Relaxed point defects in Bi3O3S (R-3)

Each is one defect in a periodic cell, named by the atoms that it adds and removes. Nearby atoms may have rearranged, and its site needn't be the most stable one. Unless it was free, the lattice is the bulk crystal's, which may come from another functional.

One Bi vacancy (Bi23O24S8), relaxed in r2SCAN:
55
Lattice="-6.9262 -3.9988 6.7989 0 7.9977 6.7989 -6.9262 3.9988 -6.7989" pbc="T T T"
S -6.968 3.943 -3.339
Bi -9.174 3.809 -1.882
Bi -5.729 2.21 -1.462
Bi -5.94 6.225 -1.449
O -7.673 2.042 -0.674
O -7.983 5.913 -0.732
O -5.412 4.151 -0.551
O -4.87 1.909 0.648
O -2.758 4.362 0.634
O -12.155 1.902 0.683
O -9.595 3.673 0.708
O -6.072 9.7 0.727
O -9.328 0.486 0.799
O -5.76 6.515 0.765
O -8.832 7.934 0.795
O -2.291 0.063 0.852
Bi -11.398 0.08 1.423
Bi -8.236 2.172 1.491
Bi -11.535 3.831 1.478
Bi -4.624 3.931 1.451
Bi -7.93 6.153 1.516
Bi -4.697 8.161 1.592
Bi -8.125 10.114 1.606
Bi -4.276 0.085 1.676
S -6.941 0.037 3.38
S -10.35 2.041 3.383
S -10.275 6.011 3.395
S -3.415 6.115 3.412
S -6.815 7.97 3.367
S -3.4 1.845 3.524
Bi -9.25 4.223 5.237
Bi -5.488 5.87 5.242
Bi -5.82 -1.857 5.279
Bi -9.046 -0.129 5.344
Bi -5.807 1.959 5.269
Bi -12.833 5.756 5.331
Bi -9.37 7.972 5.347
Bi -1.994 3.984 5.376
Bi -2.378 7.962 5.481
O -7.786 -1.703 6.004
O -7.864 1.514 6.018
O -1.364 6.155 6.027
O -5.081 0.136 6.057
O -11.192 4.265 6.065
O -4.232 4.308 6.1
O -4.464 7.466 6.116
O -11.378 7.633 6.101
O -8.62 6.116 6.169
O -5.808 2.405 7.498
O -8.791 3.753 7.513
O -6.165 5.59 7.488
Bi -8.041 1.899 8.206
Bi -4.736 4.079 8.254
Bi -8.075 5.713 8.373
S -6.916 3.994 10.173
